Relaxed crystal structures

IrSeBr (F-43m), relaxed in r2SCAN+rVV10:
{"group": "F-43m", "cell": {"a": 10.511}, "sites": [["Ir", "16e", 0.1209, 0.1209, 0.1209], ["Se", "16e", 0.8907, 0.8907, 0.8907], ["Br", "16e", 0.3693, 0.3693, 0.3693]]}

MoSBr (F-43m), relaxed in r2SCAN+rVV10:
{"group": "F-43m", "cell": {"a": 9.955}, "sites": [["Mo", "16e", 0.098, 0.098, 0.098], ["S", "16e", 0.8678, 0.8678, 0.8678], ["Br", "16e", 0.3726, 0.3726, 0.3726]]}

PtSeS (F-43m), relaxed in r2SCAN+rVV10:
{"group": "F-43m", "cell": {"a": 10.159}, "sites": [["Pt", "16e", 0.1222, 0.1222, 0.1222], ["S", "16e", 0.8873, 0.8873, 0.8873], ["Se", "16e", 0.3682, 0.3682, 0.3682]]}

HfSeS (F-43m), relaxed in r2SCAN+rVV10:
{"group": "F-43m", "cell": {"a": 10.496}, "sites": [["Hf", "16e", 0.1228, 0.1228, 0.1228], ["S", "16e", 0.8804, 0.8804, 0.8804], ["Se", "16e", 0.377, 0.377, 0.377]]}

PtPI (F-43m), relaxed in r2SCAN+rVV10:
{"group": "F-43m", "cell": {"a": 10.984}, "sites": [["Pt", "16e", 0.1142, 0.1142, 0.1142], ["P", "16e", 0.9032, 0.9032, 0.9032], ["I", "16e", 0.3746, 0.3746, 0.3746]]}

SbSeI (F-43m), relaxed in r2SCAN+rVV10:
{"group": "F-43m", "cell": {"a": 11.958}, "sites": [["Sb", "16e", 0.114, 0.114, 0.114], ["Se", "16e", 0.8836, 0.8836, 0.8836], ["I", "16e", 0.3835, 0.3835, 0.3835]]}

SbSeBr (F-43m), relaxed in r2SCAN+rVV10:
{"group": "F-43m", "cell": {"a": 11.443}, "sites": [["Sb", "16e", 0.1182, 0.1182, 0.1182], ["Se", "16e", 0.8786, 0.8786, 0.8786], ["Br", "16e", 0.3849, 0.3849, 0.3849]]}

SbSI (F-43m), relaxed in r2SCAN+rVV10:
{"group": "F-43m", "cell": {"a": 11.855}, "sites": [["Sb", "16e", 0.1117, 0.1117, 0.1117], ["S", "16e", 0.8903, 0.8903, 0.8903], ["I", "16e", 0.3836, 0.3836, 0.3836]]}

GeIBr (F-43m), relaxed in r2SCAN+rVV10:
{"group": "F-43m", "cell": {"a": 11.659}, "sites": [["Ge", "16e", 0.1225, 0.1225, 0.1225], ["Br", "16e", 0.8795, 0.8795, 0.8795], ["I", "16e", 0.3781, 0.3781, 0.3781]]}
